Relaxed structures from a DFT study of the reaction Si-O + NH3 → Si-NH2 + H-O of one molecule with one Si-O bond in organosilicate glass (SiCOH) with two methyl groups to three Si (modelled as Si27C18O45H54)

They can include metastable forms, forms that only their symmetry keeps from distorting, and reference structures, such as a clean host or a free molecule. Many lattices were held, and may come from another functional. Learned potentials proposed many of the starting structures, and made any amorphous part.

A cell of the film with the gas or its products, at a minimum along the reaction's path (18 C, 57 H, 1 N, 45 O and 27 Si atoms), relaxed in r2SCAN+rVV10:
148
Lattice="12.1381 -0.1756 0.0355 -0.1779 12.2876 0.3125 0.0369 0.3095 12.2571" pbc="T T T"
O 11.902 0.575 0.216
H 10.951 4.92 0.298
Si 0.349 11.634 0.321
H 3.518 9.499 0.466
H 7.117 10.465 0.535
H 9.271 3.202 0.563
C 4.208 10.344 0.577
O 1.89 11.885 0.632
C 9.795 2.277 0.806
O 4.203 0.889 1.008
H 9.047 1.496 0.982
O 7.13 4.46 1.024
Si 10.727 9.188 1.12
H 5.074 10.002 1.147
Si 5.579 1.694 1.183
O 4.558 6.686 1.195
H 0.017 4.301 1.277
C 11.478 4.981 1.254
Si 0.245 6.73 1.414
O 11.846 10.357 1.364
Si 3.301 11.717 1.392
O 6.745 0.644 1.634
O 11.32 7.767 1.594
H 10.328 2.436 1.748
H 8.391 8.826 1.746
H 8.873 10.511 2.013
H 10.736 4.888 2.053
C 9.204 9.475 2.09
O 5.484 2.878 2.3
Si 6.56 4.102 2.528
O 1.123 6.617 2.773
Si 4.938 6.702 2.759
O 3.033 11.426 2.97
O 5.778 5.382 3.144
O 5.837 8.017 3.09
H 9.369 9.251 3.149
O 6.44 10.57 3.096
H 8.44 2.735 3.344
O 2.186 8.964 3.303
Si 6.798 12.138 3.339
H 1.522 1.459 3.371
O 8.521 0.001 3.455
H 11.561 0.189 3.45
H 1.699 3.202 3.659
C 7.931 3.651 3.655
H 8.669 4.461 3.684
O 3.6 6.739 3.663
Si 2.127 7.403 3.751
H 11.087 10.742 3.86
H 3.036 2.099 4.012
C 1.947 2.207 4.047
Si 5.864 9.347 4.003
Si 2.906 10.221 4.03
O 5.991 0.464 4.147
H 10.888 6.044 4.371
C 11.042 11.675 4.426
O 4.38 9.731 4.51
H 7.559 3.501 4.672
H 10.787 7.774 4.739
Si 9.353 12.026 5.034
C 10.894 6.778 5.183
O 1.608 7.323 5.272
O 6.799 9.143 5.303
O 2.079 10.686 5.33
H 11.748 11.594 5.257
O 9.456 1.079 5.647
Si 5.644 0.358 5.742
Si 1.312 2.028 5.766
O 11.851 2.13 5.846
H 10.018 6.597 5.815
O 8.784 10.769 5.905
H 5.403 2.741 6.033
H 9.564 4.162 6.106
Si 0.308 6.846 6.13
O 3.898 12.34 6.217
O 1.557 0.54 6.384
C 5.993 1.972 6.545
H 7.05 2.24 6.486
Si 7.378 10.16 6.455
Si 10.448 1.934 6.626
O 0.587 5.315 6.593
O 6.323 11.391 6.65
Si 2.482 11.645 6.597
O 2.052 3.109 6.736
H 3.754 5.575 6.799
C 9.701 3.569 7.014
O 0.201 7.807 7.436
H 8.731 3.473 7.513
Si 1.677 4.496 7.489
H 5.69 1.963 7.597
H 10.375 4.12 7.678
H 7.803 0.358 7.837
C 3.228 5.457 7.753
H 8.309 8.415 7.875
O 10.707 1.079 7.993
C 7.603 9.239 8.018
H 3.298 9.864 8.057
H 3.027 6.455 8.153
C 2.582 10.688 8.153
H 6.644 8.818 8.338
H 3.901 4.943 8.448
H 1.609 10.262 8.411
H 7.981 9.88 8.819
C 8.024 0.639 8.867
O 0.891 4.159 8.877
H 9.757 6.755 8.932
H 7.709 1.679 9.007
H 2.898 11.325 8.986
Si 12.041 7.675 9.062
Si 9.813 0.488 9.218
O 11.709 9.224 9.428
H 7.208 4.245 9.512
H 10.905 5.534 9.512
C 10.636 6.594 9.567
O 1.267 7.407 9.789
O 10.04 11.209 9.77
H 7.242 12.3 9.843
H 2.189 1.585 10.054
H 3.428 2.855 10.098
H 6.538 7.607 10.263
Si 1.202 3.795 10.431
H 8.199 5.378 10.438
H 8.522 3.637 10.534
C 7.73 4.389 10.465
Si 11.14 10.278 10.494
O 10.151 1.313 10.573
C 2.498 2.506 10.563
H 10.343 6.824 10.598
O 11.931 3.173 11.146
Si 1.928 6.76 11.109
O 3.502 7.112 11.07
O 0.202 11.383 11.055
O 1.693 5.164 11.169
C 6.262 7.846 11.295
H 6.025 8.913 11.34
H 2.724 2.262 11.603
O 5.226 5.207 11.568
H 8.259 10.7 11.592
Si 10.993 2.003 11.77
Si 6.529 4.268 11.847
O 10.455 9.495 11.757
H 4.598 10.942 11.839
Si 4.878 6.779 11.86
H 7.148 7.673 11.92
N 7.413 11.182 11.896
O 6.047 2.711 12.041
H 7.68 12.146 12.102
O 1.262 7.415 12.428

A cell of the film with the gas or its products, at a minimum along the reaction's path (18 C, 57 H, 1 N, 45 O and 27 Si atoms), relaxed in r2SCAN+rVV10:
148
Lattice="12.1381 -0.1756 0.0355 -0.1779 12.2876 0.3125 0.0369 0.3095 12.2571" pbc="T T T"
O 1.765 0.054 0.566
H 3.322 9.75 0.552
C 3.897 10.684 0.551
H 10.273 5.056 0.718
H 8.255 9.09 0.709
C 9.821 2.073 0.845
H 9.288 3.025 0.829
Si 10.714 9.225 0.825
H 9.078 1.276 0.963
H 4.894 10.473 0.955
O 5.416 7.077 1.226
O 11.766 10.413 1.238
H 8.782 10.721 1.187
O 4.071 1.084 1.255
O 7.18 4.464 1.284
C 8.988 9.651 1.299
Si 5.531 1.751 1.39
H 11.645 4.151 1.367
Si -0.087 6.719 1.431
C 11.02 5.035 1.519
Si 3.033 11.984 1.532
O 11.129 7.87 1.612
O 6.628 0.582 1.703
H 10.453 2.054 1.739
H 8.804 9.41 2.35
H 10.485 4.922 2.466
O 5.566 2.852 2.586
O 1.008 6.656 2.625
Si 6.577 4.134 2.773
Si 5.158 6.838 2.804
O 3.586 6.942 3.111
O 2.764 11.511 3.061
O 6.492 10.52 3.227
O 8.654 -0.043 3.283
O 5.684 5.388 3.277
O 1.931 9.007 3.335
Si 6.884 12.091 3.372
Si 2.105 7.402 3.534
H 11.49 11.581 3.55
H 8.565 2.953 3.605
O 6.009 7.953 3.608
C 7.946 3.794 3.937
H 8.583 4.679 4.033
H 10.716 10.067 3.982
Si 2.726 10.231 4.04
H 0.733 0.977 4.119
Si 5.798 9.429 4.213
O 6.26 0.43 4.309
H 2.303 1.756 4.333
O 4.228 9.721 4.326
H 0.825 2.726 4.407
C 10.966 11.065 4.358
H 11.022 6.003 4.573
C 1.261 1.755 4.672
H 7.561 3.553 4.929
Si 9.435 11.915 4.893
O 1.884 7.01 5.081
H 11.081 7.698 5.078
H 11.657 10.935 5.197
O 9.872 1.039 5.345
C 11.184 6.665 5.429
O 2.051 10.606 5.454
H 5.205 2.849 5.602
O 6.431 9.505 5.691
Si 5.664 0.495 5.823
O 8.621 10.916 5.883
H 10.377 3.993 6.015
Si 0.715 6.589 6.129
O 3.965 12.246 6.092
H 10.392 6.476 6.16
C 5.651 2.238 6.396
Si 1.185 1.529 6.5
O 0.939 5.029 6.548
H 6.651 2.618 6.615
Si 7.298 10.46 6.695
Si 2.741 11.376 6.73
Si 10.237 1.67 6.805
H 8.833 3.716 6.841
C 9.901 3.479 6.854
H 4.081 4.971 6.912
O 11.808 1.423 7.11
O 6.393 11.779 7.064
O 2.07 2.717 7.181
H 5.03 2.355 7.288
O 1.639 12.404 7.32
O 0.92 7.516 7.446
H 4.022 9.466 7.531
Si 1.859 4.252 7.654
H 10.332 3.886 7.776
C 3.506 5.064 7.84
O 9.325 0.912 7.921
H 7.88 8.429 7.868
C 3.386 10.224 8.003
H 3.389 6.128 8.069
C 7.739 9.472 8.172
H 2.583 9.724 8.547
H 4.091 4.61 8.648
H 8.672 9.816 8.626
H 3.997 10.777 8.727
H 6.443 1.051 8.829
H 6.998 2.727 8.862
H 10.231 7.159 8.851
H 6.938 9.484 8.916
O 0.999 4.244 9.044
Si 0.519 7.624 9.012
H 11.036 5.594 9.124
O 10.853 10.883 9.287
Si 8.761 1.075 9.436
C 7.063 1.768 9.379
C 11.031 6.652 9.402
O 0.498 9.193 9.399
H 5.346 7.691 9.734
H 10.01 11.224 9.691
H 7.33 4.749 9.797
H 3.335 2.617 9.858
O 1.752 6.981 9.864
H 2.076 1.394 10.056
H 7.811 11.161 10.244
O 9.815 1.957 10.31
Si 11.8 10.077 10.299
H 6.643 1.881 10.381
C 2.492 2.311 10.489
H 10.796 6.729 10.469
N 8.574 11.79 10.476
Si 1.273 3.684 10.552
H 8.578 3.88 10.708
C 5.692 7.976 10.733
C 7.805 4.647 10.777
H 6.784 7.901 10.751
H 5.418 9.025 10.895
H 8.299 5.602 11
O 0.742 11.19 11.071
O 11.969 3.144 11.249
Si 1.925 6.507 11.397
H 2.886 2.097 11.482
O 1.887 4.894 11.461
O 10.89 9.346 11.46
H 8.735 11.75 11.478
Si 10.831 2.043 11.581
O 11.547 0.604 11.784
O 5.283 5.341 11.802
H 4.041 11.312 11.765
Si 4.921 6.917 12.021
O 3.312 7.059 11.995
Si 6.557 4.371 12.095
O 5.992 2.833 12.273
O 0.723 7.149 12.263
Si 0.344 11.971 12.442

A cell of the film after the reaction (18 C, 57 H, 1 N, 45 O and 27 Si atoms), relaxed in r2SCAN+rVV10:
148
Lattice="12.1381 -0.1756 0.0355 -0.1779 12.2876 0.3125 0.0369 0.3095 12.2571" pbc="T T T"
H 10.479 5.032 0.395
C 9.794 1.982 0.728
H 9.264 2.938 0.739
H 8.135 9.035 0.684
Si 10.563 9.361 0.666
H 3.425 9.722 0.684
C 3.987 10.664 0.662
H 9.052 1.18 0.811
H 8.546 10.751 0.859
O 1.635 12.236 1.003
C 8.837 9.737 1.147
H 4.993 10.475 1.052
O 5.355 7.104 1.205
O 11.625 10.509 1.157
O 4.081 1.107 1.27
O 7.161 4.492 1.348
C 11.06 5.134 1.317
Si 11.998 6.708 1.33
Si 5.554 1.74 1.438
H 11.732 4.274 1.375
O 10.971 7.96 1.374
H 10.419 1.942 1.627
Si 3.11 11.969 1.622
O 6.605 0.53 1.74
H 10.358 5.086 2.156
H 8.722 9.636 2.23
O 0.846 6.892 2.584
O 5.613 2.814 2.657
Si 6.513 4.176 2.821
Si 5.039 6.847 2.768
O 3.459 7.009 3.026
O 5.487 5.367 3.224
O 2.921 11.568 3.187
O 6.473 10.461 3.268
O 1.934 9.134 3.397
Si 6.872 12.033 3.398
Si 2.007 7.514 3.502
H 11.494 11.55 3.482
O 5.916 7.905 3.619
O 8.467 12.194 3.599
H 8.422 3.093 3.948
H 10.707 10.031 3.869
H 8.541 4.866 3.962
C 7.851 4.021 4.064
H 0.836 0.729 4.236
Si 2.786 10.285 4.152
O 6.257 0.357 4.349
Si 5.805 9.37 4.274
C 10.976 11.012 4.279
H 2.26 1.75 4.454
H 0.647 2.478 4.462
H 10.961 5.896 4.516
O 4.249 9.702 4.498
C 1.221 1.596 4.77
Si 9.46 11.857 4.862
O 1.779 7.052 5.028
H 10.915 7.598 5
H 7.443 4.051 5.076
H 11.678 10.84 5.103
O 9.918 0.976 5.326
C 11.08 6.578 5.364
O 2.09 10.671 5.556
H 5.413 2.805 5.658
O 6.53 9.386 5.711
Si 5.744 0.44 5.891
O 8.683 10.851 5.869
H 10.617 3.847 6.096
H 10.299 6.348 6.097
Si 0.62 6.595 6.071
O 4.011 12.287 6.248
C 5.85 2.184 6.449
O 0.911 5.048 6.494
Si 1.154 1.423 6.601
H 6.879 2.505 6.622
Si 7.384 10.37 6.708
Si 10.22 1.537 6.829
H 8.996 3.675 6.787
H 4.017 4.926 6.823
C 10.04 3.364 6.889
Si 2.809 11.373 6.854
O 6.446 11.661 7.079
O 11.764 1.123 7.217
O 1.912 2.707 7.238
H 5.272 2.35 7.361
O 0.769 7.547 7.379
O 1.702 12.372 7.501
Si 1.794 4.275 7.627
H 4.147 9.475 7.567
H 10.418 3.73 7.85
C 3.472 5.023 7.768
O 9.236 0.793 7.875
H 8.14 8.384 7.864
H 3.39 6.088 8.01
C 3.464 10.167 8.071
C 7.915 9.411 8.172
H 4.068 4.544 8.554
H 2.673 9.592 8.554
H 8.815 9.859 8.601
H 11.418 11.928 8.732
H 4.029 10.692 8.85
H 10.143 7.176 8.869
H 7.144 9.374 8.943
H 6.395 1.009 8.967
H 7.051 2.647 9
O 0.95 4.364 9.017
Si 0.425 7.716 8.951
H 10.994 5.659 9.246
O 0.371 9.31 9.26
Si 8.758 0.9 9.444
C 10.967 6.735 9.441
O 11.011 11.304 9.358
C 7.088 1.674 9.492
H 5.578 7.643 9.712
O 1.704 7.135 9.78
H 7.387 4.755 9.864
H 2.034 1.563 10.046
H 3.322 2.776 10.121
O 9.912 1.831 10.156
Si 11.848 10.248 10.242
H 6.733 1.794 10.517
Si 1.166 3.826 10.543
H 10.748 6.891 10.502
C 2.383 2.45 10.584
H 9.08 10.975 10.566
N 8.395 11.717 10.578
C 5.848 7.944 10.73
H 8.579 3.803 10.758
C 7.854 4.614 10.843
H 6.935 7.86 10.832
H 7.464 11.377 10.776
H 5.574 8.999 10.85
H 8.401 5.535 11.079
O 0.857 11.154 11.119
O 11.836 3.289 11.17
Si 1.915 6.663 11.311
O 10.765 9.584 11.281
O 1.749 5.063 11.433
Si 10.842 2.034 11.47
H 2.611 2.173 11.615
O 11.796 0.745 11.692
O 5.308 5.337 11.814
O 3.368 7.114 11.817
H 4.109 11.278 11.869
Si 4.963 6.924 11.973
Si 6.581 4.373 12.147
O 0.801 7.405 12.215
O 6.023 2.838 12.337
Si 0.404 11.995 12.449

A cell of the film after the gas was taken out (18 C, 54 H, 45 O and 27 Si atoms), relaxed in r2SCAN+rVV10:
144
Lattice="12.1381 -0.1756 0.0355 -0.1779 12.2876 0.3125 0.0369 0.3095 12.2571" pbc="T T T"
H 10.8 5.129 0.279
H 9.285 3.164 0.55
H 3.945 9.591 0.53
C 4.403 10.586 0.481
C 9.821 2.23 0.734
O 1.887 11.788 0.668
H 9.083 1.432 0.872
H 5.41 10.525 0.899
O 4.096 1.03 1.001
O 7.087 4.528 1.026
Si 10.637 9.284 0.952
Si 5.497 1.788 1.212
H 12.02 4.295 1.238
C 11.355 5.162 1.22
O 4.618 6.766 1.175
O 11.65 10.539 1.228
H 8.531 10.497 1.271
Si 0.16 6.896 1.381
H 8.291 8.746 1.353
Si 3.336 11.792 1.37
O 11.265 7.954 1.627
C 8.964 9.561 1.637
O 6.626 0.717 1.696
H 10.362 2.341 1.679
H 10.633 5.061 2.037
O 5.421 2.973 2.325
Si 6.53 4.172 2.536
O 1.092 6.746 2.701
Si 4.948 6.778 2.748
H 8.975 9.609 2.73
O 3.179 11.455 2.951
O 5.849 8.083 3.093
O 6.409 10.649 3.14
O 8.647 -0.021 3.195
H 8.472 2.835 3.234
O 5.772 5.458 3.166
O 2.185 9.063 3.312
Si 6.863 12.194 3.345
H 11.516 12.098 3.473
C 7.902 3.675 3.641
O 3.577 6.818 3.598
Si 2.108 7.487 3.701
H 1.273 1.146 3.801
H 8.59 4.514 3.794
H 11.068 10.451 3.902
H 0.975 2.889 3.986
Si 5.883 9.398 4.025
Si 2.963 10.287 4.036
H 2.603 2.234 4.202
O 6.327 0.523 4.347
H 10.872 6.06 4.267
C 11.109 11.478 4.276
C 1.539 2.034 4.377
H 7.522 3.371 4.62
O 4.397 9.733 4.566
H 10.757 7.766 4.716
Si 9.451 12.042 4.803
C 10.877 6.752 5.113
H 11.809 11.484 5.118
O 1.584 7.354 5.214
O 9.647 1.177 5.28
O 6.854 9.179 5.295
O 2.157 10.828 5.32
H 10.007 6.532 5.74
O 8.801 10.896 5.76
Si 5.846 0.332 5.899
H 10.109 4.167 5.921
Si 0.299 6.801 6.047
Si 1.246 1.841 6.188
O 4.076 12.366 6.209
H 5.764 2.72 6.423
O 0.622 5.254 6.443
Si 7.516 10.165 6.427
O 11.824 1.714 6.653
Si 10.216 1.843 6.654
H 3.768 5.54 6.691
Si 2.719 11.593 6.661
O 1.809 0.428 6.764
C 9.739 3.612 6.786
O 6.42 11.306 6.834
C 6.202 1.834 6.894
O 2.023 3.053 6.95
H 8.658 3.761 6.856
H 7.274 1.989 7.03
O 0.188 7.71 7.383
Si 1.672 4.545 7.477
H 8.801 8.444 7.518
C 3.23 5.515 7.645
H 10.207 4.043 7.678
H 3.737 9.651 7.735
O 9.58 0.994 7.884
H 5.748 1.729 7.886
H 3.025 6.548 7.945
C 8.017 9.132 7.851
C 3.016 10.418 8.036
H 7.171 8.537 8.207
H 2.088 9.922 8.334
H 3.892 5.072 8.399
H 8.416 9.718 8.682
O 0.865 4.423 8.887
H 3.412 10.938 8.915
H 9.726 6.906 8.989
Si 12.052 7.714 8.999
O 11.785 9.306 9.232
Si 9.505 0.399 9.383
H 7.193 4.178 9.522
H 10.848 5.636 9.52
H 7.031 11.828 9.479
C 10.624 6.706 9.584
O 1.28 7.48 9.746
O 10.107 11.257 9.715
C 7.754 0.15 9.895
H 7.232 1.108 9.998
H 2.081 1.735 9.969
H 3.358 2.962 10.04
H 6.37 7.781 10.133
O 10.243 1.428 10.395
Si 1.162 3.967 10.42
H 8.163 5.384 10.378
Si 11.232 10.304 10.362
C 2.421 2.632 10.502
C 7.706 4.393 10.466
H 8.508 3.658 10.582
H 10.387 6.952 10.625
O 0.291 11.389 10.959
O 11.872 3.359 11.103
Si 1.893 6.884 11.111
O 3.469 7.23 11.111
O 1.679 5.287 11.224
C 6.228 7.934 11.207
H 7.529 11.934 11.18
H 6.022 8.995 11.375
H 2.643 2.356 11.536
O 5.216 5.293 11.527
Si 11.028 2.086 11.65
O 10.585 9.427 11.578
H 7.173 7.691 11.706
H 4.513 11.172 11.68
Si 6.497 4.331 11.846
Si 4.871 6.862 11.834
O 5.99 2.786 12.066
O 12.093 1.015 12.25
O 1.153 7.579 12.372
Si 0.399 11.999 12.469
